Relaxed structures from a DFT study of Cu on Ga's site at the Ga core of the 90° Shockley partial in GaAs (F-43m)

They can include metastable forms and reference structures, such as a clean host or a free molecule. Learned potentials proposed many of the starting structures, and made any amorphous part.

The defect in the dipole's cell (As288CuGa287), relaxed in r2SCAN:
576
Lattice="19.6274 -19.6999 0.0151 21.968 19.6999 -0.0305 0 0 16.0337" pbc="T T T"
As 10.981 -10.257 0.019
As 17.972 -10.25 0.006
Ga 20.293 -9.436 0.003
As 20.323 -6.976 0.008
As 27.199 -6.983 0.002
Ga 22.639 -6.152 0.004
Ga 29.503 -6.196 0.021
Ga 8.602 -6.139 0.02
Ga 15.697 -6.136 0
As 8.514 -3.689 0.026
As 22.757 -3.691 0.004
As 29.56 -3.738 0.014
Ga 18.177 -2.866 0.002
Ga 25.076 -2.861 -0.005
As 18.502 -0.42 -0.003
As 35.454 2.828 -0.001
As 21.132 2.87 -0.001
As 14.363 3.005 0.009
Ga 23.464 3.707 -0.005
Ga 16.642 3.759 0.01
As 30.602 6.103 0.029
As 16.711 6.193 0.012
As 23.578 6.162 -0.002
Ga 12.135 6.992 -0.011
Ga 19.004 6.996 0.002
Ga 25.909 6.974 0.001
Ga 32.941 6.955 -0.003
As 12.133 9.421 -0.008
As 19.025 9.443 0.004
As 25.946 9.434 -0.004
Ga 14.429 10.211 0.03
Ga 21.323 10.269 -0.007
Ga 28.272 10.255 0.007
As 21.287 12.725 -0.012
As 28.248 12.718 -0.01
Ga 16.689 13.468 -0.01
Ga 23.592 13.549 -0.017
Ga 18.855 16.8 -0.026
Ga 7.889 0.397 0.114
Ga 30.587 3.618 0.084
As 14.405 12.65 0.07
Ga 31.871 -3.012 0.215
Ga 13.881 0.625 0.293
As 32.431 -0.623 0.722
Ga 11.659 0.634 1.354
As 34.727 -0.613 1.736
Ga 12.179 -6.059 1.949
As 12.245 -3.577 1.867
Ga 24.311 0.428 1.934
Ga 39.303 0.432 1.946
As 10.973 2.951 1.913
As 22.001 19.28 1.941
As 17 -16.815 1.999
Ga 19.309 -15.989 1.998
As 19.181 -13.535 2.003
As 26.046 -13.504 1.986
Ga 14.477 -12.743 2.011
Ga 21.489 -12.721 1.997
As 14.468 -10.26 2.007
As 21.443 -10.264 2.003
As 28.303 -10.245 1.995
Ga 30.613 -9.502 2.006
Ga 9.82 -9.4 2.03
Ga 16.803 -9.431 2.012
Ga 23.744 -9.436 2.002
As 30.604 -7.075 2.011
As 16.836 -6.961 2.019
As 23.767 -6.982 2.006
As 9.833 -6.912 2.02
Ga 19.174 -6.151 2.013
Ga 26.069 -6.17 2.003
As 5.027 -3.678 2.019
As 19.295 -3.689 2.019
As 26.16 -3.713 2.001
Ga 35.106 -3.033 2.005
Ga 21.633 -2.857 2.004
Ga 28.464 -2.929 2.014
Ga 14.684 -2.811 1.988
As 28.783 -0.472 1.95
As 21.953 -0.408 1.986
Ga 4.649 0.416 2.049
Ga 17.494 0.412 2.041
As 4.244 2.866 1.991
As 17.715 2.87 2.012
As 24.63 2.873 1.989
Ga 34.162 3.573 2.004
Ga 20.016 3.7 2.009
Ga 27.004 3.669 1.997
Ga 6.493 3.755 1.954
Ga 13.215 3.833 1.983
As 27.086 6.138 1.999
As 34.106 6.073 1.992
As 13.272 6.25 2.01
As 20.126 6.155 2.006
Ga 29.435 6.941 2.039
Ga 8.697 7.026 1.958
Ga 15.576 6.992 2.016
Ga 22.433 6.988 2.004
As 15.583 9.427 2.029
As 22.471 9.445 2
As 29.463 9.427 2.012
Ga 17.873 10.246 2.009
Ga 24.786 10.27 1.999
As 17.835 12.693 2.006
As 24.762 12.73 1.992
Ga 20.121 13.529 1.993
Ga 27.081 13.563 1.997
As 20.014 15.983 1.977
Ga 22.297 16.82 1.969
Ga 32.889 -6.298 2.116
Ga 7.348 -2.808 2.064
As 15.207 -0.4 2.075
As 31.71 2.772 2.136
As 32.854 -3.867 2.239
As 7.016 -0.357 2.231
Ga 31.03 0.399 2.451
As 11.758 -0.362 3.656
Ga 11.185 -2.754 3.92
As 38.095 -0.426 3.894
Ga 27.634 0.407 3.905
Ga 35.708 0.417 3.869
Ga 9.854 3.812 3.936
As 9.845 6.243 3.948
As 20.445 -16.826 4.009
Ga 22.737 -15.997 4.012
As 15.684 -13.541 4.01
As 22.622 -13.546 4.008
Ga 18.01 -12.719 4.008
Ga 24.911 -12.721 4.005
As 10.985 -10.269 4.026
As 17.974 -10.258 4.011
As 24.864 -10.274 4.008
Ga 27.156 -9.469 4.002
Ga 13.307 -9.39 4.006
Ga 20.294 -9.442 4.009
As 20.324 -6.982 4.012
As 27.154 -7.036 4.008
As 13.324 -6.902 3.989
Ga 29.464 -6.33 4.013
Ga 22.637 -6.154 4.009
Ga 15.679 -6.11 4.025
Ga 8.674 -6.01 4.026
As 29.457 -3.915 4.002
As 36.24 -3.764 4.028
As 22.75 -3.696 4.008
As 15.773 -3.643 4.04
As 8.7 -3.503 4.03
Ga 3.785 -2.884 4.01
Ga 25.065 -2.872 4.001
Ga 18.154 -2.849 4.025
As 3.435 -0.43 3.991
As 25.331 -0.419 3.978
Ga 1.126 0.418 3.978
Ga 20.86 0.421 4.031
As 28.144 2.828 4.025
As 14.285 2.872 3.965
As 21.15 2.872 4.009
As 35.428 2.859 3.99
As 7.574 3.003 3.982
Ga 16.578 3.686 4.009
Ga 23.481 3.703 3.999
Ga 37.769 3.7 3.97
As 16.68 6.141 4.017
As 23.593 6.164 4.002
Ga 32.944 6.94 4.006
Ga 12.134 7.024 4.01
Ga 18.979 6.963 4.009
Ga 25.924 6.987 4.001
As 19.01 9.415 4.008
As 12.128 9.451 4.013
As 25.969 9.455 3.999
Ga 14.438 10.199 4.041
Ga 21.307 10.251 4.004
Ga 28.301 10.297 4.007
As 21.271 12.706 3.997
As 28.307 12.78 3.996
Ga 16.69 13.485 4.017
Ga 23.573 13.53 3.992
As 23.456 15.983 3.979
Ga 18.857 16.821 3.973
As 18.511 -0.405 4.088
Ga 14.053 0.397 4.064
Ga 30.569 3.61 4.131
As 30.597 6.095 4.071
As 14.423 12.628 4.079
Ga 31.667 -3.04 4.243
Ga 8.068 0.616 4.287
As 31.15 -0.636 4.77
Ga 10.299 0.607 5.332
As 28.845 -0.62 5.763
As 34.787 -0.477 5.919
Ga 39.253 0.42 5.918
As 10.941 2.928 5.909
As 21.972 19.283 5.948
As 16.969 -16.824 6.011
Ga 19.284 -15.997 6.016
As 19.167 -13.541 6.018
As 26.044 -13.503 6.022
Ga 14.515 -12.701 6.017
Ga 21.476 -12.726 6.017
As 21.433 -10.268 6.018
As 28.306 -10.25 6.004
As 14.486 -10.232 6.009
Ga 30.607 -9.477 6.032
Ga 9.818 -9.399 6.027
Ga 16.819 -9.422 6.016
Ga 23.734 -9.445 6.012
As 16.85 -6.961 6.017
As 23.752 -6.993 6.016
As 30.602 -7.047 6.04
As 9.827 -6.909 6.027
Ga 19.184 -6.151 6.018
Ga 26.055 -6.198 6.014
Ga 12.17 -6.052 6.011
As 26.121 -3.752 6.014
As 4.998 -3.706 6.006
As 19.305 -3.694 6.021
As 12.22 -3.564 6.013
Ga 28.421 -3.024 5.987
Ga 21.641 -2.863 6.017
Ga 35.082 -2.941 6.015
Ga 7.303 -2.815 6.007
As 21.962 -0.415 6.034
Ga 4.464 0.407 6.026
Ga 24.286 0.439 6.006
As 4.237 2.872 6.001
As 17.691 2.864 6.018
As 24.611 2.882 6.013
Ga 13.229 3.718 5.975
Ga 20.008 3.687 6.01
Ga 26.97 3.697 6.003
Ga 34.244 3.689 6.034
Ga 6.5 3.755 6.014
As 20.12 6.146 6.012
As 34.161 6.15 6.008
As 13.256 6.167 5.995
As 27.074 6.157 6.013
Ga 8.704 7.012 5.965
Ga 15.552 6.962 6.021
Ga 22.431 6.975 6.006
Ga 29.42 6.969 6.047
As 15.573 9.403 6.041
As 22.467 9.432 6.006
As 29.457 9.444 6.02
Ga 17.867 10.222 6.012
Ga 24.782 10.254 6.003
As 17.838 12.668 6.009
As 24.75 12.712 5.995
Ga 20.116 13.528 5.999
Ga 27.065 13.542 5.992
As 20.004 15.986 5.984
Ga 22.286 16.823 5.982
Ga 32.898 -6.286 6.093
Ga 14.629 -2.781 6.066
As 6.74 -0.408 6.066
Ga 17.307 0.42 6.086
As 31.913 2.825 6.149
As 32.868 -3.852 6.171
As 14.914 -0.331 6.219
Ga 32.557 0.444 6.454
As 10.154 -0.391 7.623
Ga 10.801 -2.769 7.917
As 25.495 -0.419 7.943
Ga 27.891 0.419 7.899
Ga 35.938 0.391 7.88
Ga 9.856 3.782 7.913
As 20.448 -16.826 8.02
Ga 22.747 -16.003 8.028
As 15.686 -13.531 8.025
As 22.632 -13.544 8.02
Ga 18.01 -12.711 8.026
Ga 24.914 -12.686 8.02
As 10.983 -10.258 8.034
As 17.972 -10.25 8.025
As 24.881 -10.239 8.018
Ga 13.313 -9.409 8.018
Ga 20.292 -9.436 8.024
Ga 27.181 -9.431 8.008
As 20.322 -6.976 8.027
As 27.199 -6.983 8.018
As 13.346 -6.932 8.001
Ga 22.639 -6.152 8.023
Ga 29.503 -6.196 8.037
Ga 8.592 -6.119 8.028
Ga 15.696 -6.134 8.025
As 36.23 -3.792 8.003
As 8.496 -3.666 8.027
As 15.81 -3.676 8.03
As 22.757 -3.691 8.023
As 29.561 -3.738 8.03
Ga 3.803 -2.872 8.019
Ga 18.171 -2.867 8.03
Ga 25.076 -2.861 8.014
As 38.236 -0.435 7.961
Ga 1.107 0.413 8.02
Ga 20.817 0.421 8.021
As 35.453 2.826 8.018
As 7.627 2.868 7.985
As 21.127 2.868 8.022
As 28.183 2.857 7.983
As 14.354 2.995 8.011
Ga 16.635 3.748 8.021
Ga 23.461 3.705 8.016
Ga 37.766 3.711 8.001
As 30.603 6.102 8.045
As 9.836 6.215 7.961
As 16.706 6.184 8.025
As 23.575 6.16 8.017
Ga 12.134 6.987 7.992
Ga 18.999 6.989 8.017
Ga 25.907 6.973 8.018
Ga 32.942 6.954 8.013
As 12.132 9.418 8.005
As 19.02 9.436 8.02
As 25.944 9.432 8.013
Ga 14.428 10.209 8.044
Ga 21.317 10.262 8.01
Ga 28.271 10.255 8.023
As 21.278 12.716 8.004
As 28.244 12.718 8.005
Ga 16.688 13.467 8.007
Ga 23.58 13.539 8
As 23.468 15.993 7.986
Ga 18.853 16.8 7.993
As 3.437 -0.423 8.06
As 18.482 -0.419 8.053
Ga 7.856 0.377 8.069
Ga 30.588 3.618 8.1
As 14.404 12.649 8.086
Ga 31.873 -3.012 8.231
Ga 13.843 0.618 8.302
As 32.433 -0.623 8.737
Ga 11.57 0.653 9.287
As 34.727 -0.614 9.755
As 12.204 -3.542 9.897
As 10.979 2.979 9.899
As 16.995 -16.816 10.023
Ga 19.304 -15.989 10.026
As 19.18 -13.535 10.026
As 26.056 -13.521 10.006
Ga 14.476 -12.743 10.03
Ga 21.488 -12.72 10.024
As 14.467 -10.26 10.026
As 21.444 -10.263 10.024
As 28.306 -10.249 10.006
Ga 30.615 -9.502 10.02
Ga 9.817 -9.397 10.04
Ga 16.803 -9.432 10.032
Ga 23.745 -9.435 10.024
As 30.605 -7.075 10.026
As 16.836 -6.963 10.04
As 23.768 -6.981 10.024
As 9.825 -6.909 10.025
Ga 19.174 -6.153 10.033
Ga 26.071 -6.171 10.02
Ga 12.164 -6.035 9.971
As 5.011 -3.69 10.028
As 19.296 -3.692 10.041
As 26.163 -3.714 10.017
Ga 35.107 -3.033 10.023
Ga 21.633 -2.859 10.024
Ga 28.467 -2.93 10.03
Ga 7.309 -2.768 10.046
Ga 14.646 -2.81 10.015
As 28.787 -0.473 9.965
As 21.955 -0.41 10.01
Ga 4.669 0.396 10.031
Ga 24.313 0.427 9.954
Ga 39.29 0.431 9.985
As 4.278 2.857 10.004
As 17.692 2.865 10.034
As 24.629 2.872 10.007
Ga 34.161 3.573 10.022
Ga 6.548 3.73 10
Ga 20.002 3.693 10.029
Ga 27.004 3.669 10.015
Ga 13.217 3.847 9.975
As 20.117 6.149 10.024
As 27.085 6.137 10.016
As 34.105 6.073 10.009
As 13.273 6.26 10.018
Ga 8.701 7.02 9.962
Ga 15.577 6.994 10.028
Ga 22.426 6.982 10.021
As 15.583 9.428 10.044
As 22.465 9.439 10.017
As 29.462 9.425 10.027
Ga 17.872 10.245 10.025
Ga 24.78 10.263 10.015
As 17.834 12.692 10.023
As 24.754 12.722 10.007
Ga 20.119 13.526 10.011
Ga 27.071 13.556 10.01
As 20.01 15.98 9.997
Ga 22.292 16.817 9.992
As 21.98 19.275 9.999
Ga 32.89 -6.298 10.133
As 15.098 -0.391 10.14
Ga 17.419 0.412 10.086
Ga 29.435 6.94 10.055
As 7.03 -0.335 10.218
As 31.71 2.772 10.153
As 32.854 -3.867 10.256
Ga 31.033 0.399 10.466
As 11.452 -0.3 11.67
Ga 11.081 -2.744 11.942
As 38.087 -0.427 11.925
Ga 27.64 0.406 11.92
Ga 35.702 0.417 11.893
Ga 9.885 3.854 11.923
As 20.466 -16.826 12.025
Ga 22.766 -16.009 12.018
As 22.634 -13.554 12.024
As 15.683 -13.542 12.028
Ga 18.008 -12.72 12.027
Ga 24.924 -12.726 12.02
As 10.981 -10.266 12.04
As 17.974 -10.26 12.029
As 24.869 -10.278 12.024
Ga 27.16 -9.473 12.016
Ga 13.303 -9.387 12.021
Ga 20.294 -9.443 12.027
As 20.326 -6.985 12.03
As 27.157 -7.04 12.024
As 13.317 -6.896 12.002
Ga 29.466 -6.331 12.03
Ga 22.639 -6.155 12.026
Ga 15.675 -6.109 12.042
Ga 8.661 -6.03 12.03
As 29.458 -3.916 12.019
As 36.241 -3.762 12.047
As 22.755 -3.699 12.023
As 8.651 -3.541 12.018
Ga 3.798 -2.881 12.024
Ga 18.146 -2.852 12.041
Ga 25.069 -2.874 12.018
As 3.492 -0.426 12.013
As 25.338 -0.421 11.992
Ga 1.167 0.42 12.009
Ga 20.847 0.42 12.044
As 28.146 2.828 12.041
As 7.694 2.917 11.97
As 14.247 2.888 11.983
As 21.143 2.869 12.025
As 35.424 2.859 12.009
Ga 16.56 3.682 12.03
Ga 23.477 3.701 12.015
Ga 37.766 3.7 11.989
As 16.669 6.139 12.034
As 23.589 6.161 12.018
As 9.863 6.272 11.961
Ga 32.942 6.942 12.022
Ga 12.149 7.04 12.024
Ga 18.972 6.96 12.027
Ga 25.92 6.983 12.018
As 19.008 9.413 12.025
As 25.964 9.45 12.015
As 12.136 9.463 12.03
Ga 21.306 10.25 12.022
Ga 28.295 10.289 12.023
As 21.273 12.706 12.015
As 28.297 12.767 12.007
Ga 16.692 13.488 12.035
Ga 23.576 13.532 12.009
As 23.465 15.986 11.998
Ga 18.857 16.821 11.994
As 15.762 -3.642 12.055
As 18.491 -0.407 12.103
Ga 13.864 0.437 12.1
Ga 30.57 3.611 12.148
As 30.596 6.095 12.087
Ga 14.445 10.206 12.057
As 14.426 12.633 12.097
Cu 7.998 0.608 12.195
Ga 31.667 -3.04 12.26
As 31.15 -0.636 12.787
Ga 10.209 0.681 13.565
As 28.846 -0.62 13.779
As 34.78 -0.478 13.939
Ga 39.268 0.423 13.937
As 10.915 2.998 13.949
As 16.976 -16.822 14.026
Ga 19.294 -15.999 14.025
As 19.172 -13.543 14.032
As 26.065 -13.523 14.027
Ga 14.513 -12.701 14.032
Ga 21.483 -12.73 14.028
As 21.436 -10.272 14.033
As 14.485 -10.233 14.021
As 28.311 -10.248 14.022
Ga 9.817 -9.401 14.044
Ga 16.818 -9.424 14.031
Ga 23.737 -9.445 14.026
As 16.851 -6.964 14.029
As 23.754 -6.994 14.032
As 9.821 -6.913 14.038
Ga 19.185 -6.153 14.032
Ga 26.057 -6.2 14.03
Ga 12.162 -6.05 14.021
As 26.123 -3.754 14.03
As 5.019 -3.699 14.022
As 19.308 -3.697 14.03
As 12.2 -3.557 14.007
Ga 28.422 -3.024 14.004
Ga 21.644 -2.865 14.029
Ga 35.081 -2.941 14.033
Ga 7.343 -2.847 14.033
As 7.025 -0.415 14.041
As 21.971 -0.417 14.037
Ga 4.667 0.409 13.98
Ga 24.292 0.438 14.016
As 4.297 2.865 13.997
As 17.68 2.864 14.035
As 24.613 2.882 14.027
Ga 6.574 3.725 13.969
Ga 13.236 3.727 14.015
Ga 20.002 3.687 14.025
Ga 26.971 3.697 14.018
As 20.117 6.147 14.029
As 13.251 6.176 14.02
As 27.074 6.157 14.029
As 34.158 6.152 14.025
Ga 8.711 7.016 13.982
Ga 15.552 6.964 14.042
Ga 22.43 6.976 14.022
As 22.468 9.435 14.023
As 29.455 9.443 14.036
Ga 17.869 10.224 14.03
Ga 24.784 10.257 14.019
As 17.841 12.67 14.027
As 24.757 12.717 14.011
Ga 20.12 13.531 14.017
Ga 27.075 13.545 14.007
As 20.013 15.989 14.002
Ga 22.299 16.825 13.999
As 21.996 19.284 13.966
Ga 30.611 -9.475 14.05
As 30.604 -7.046 14.058
Ga 32.899 -6.285 14.111
Ga 14.61 -2.777 14.073
Ga 17.274 0.422 14.086
Ga 34.241 3.69 14.051
Ga 29.419 6.968 14.064
As 15.574 9.406 14.059
As 32.868 -3.852 14.189
As 14.857 -0.32 14.208
As 31.911 2.826 14.167
Ga 32.552 0.445 14.473
As 10.175 -0.413 15.788
Ga 10.822 -2.811 15.947
Ga 27.89 0.419 15.915
Ga 35.937 0.392 15.893
As 20.465 -16.828 16.023
Ga 22.765 -16.01 16.013
As 15.686 -13.53 16.039
As 22.64 -13.549 16.027
Ga 18.01 -12.711 16.038
Ga 24.922 -12.69 16.017
As 24.883 -10.242 16.029
Ga 13.313 -9.414 16.029
Ga 27.182 -9.431 16.024
As 13.348 -6.94 16.004
As 36.231 -3.791 16.019
As 15.816 -3.678 16.026
Ga 3.835 -2.864 16.032
As 3.557 -0.404 16.026
As 25.495 -0.419 15.958
As 38.234 -0.435 15.97
Ga 1.181 0.417 16.007
Ga 20.83 0.422 16.016
As 7.629 2.875 16.014
As 28.182 2.857 16
Ga 37.769 3.712 16.013
Ga 9.854 3.805 15.982
As 9.834 6.232 15.993
As 23.491 16.006 16.003
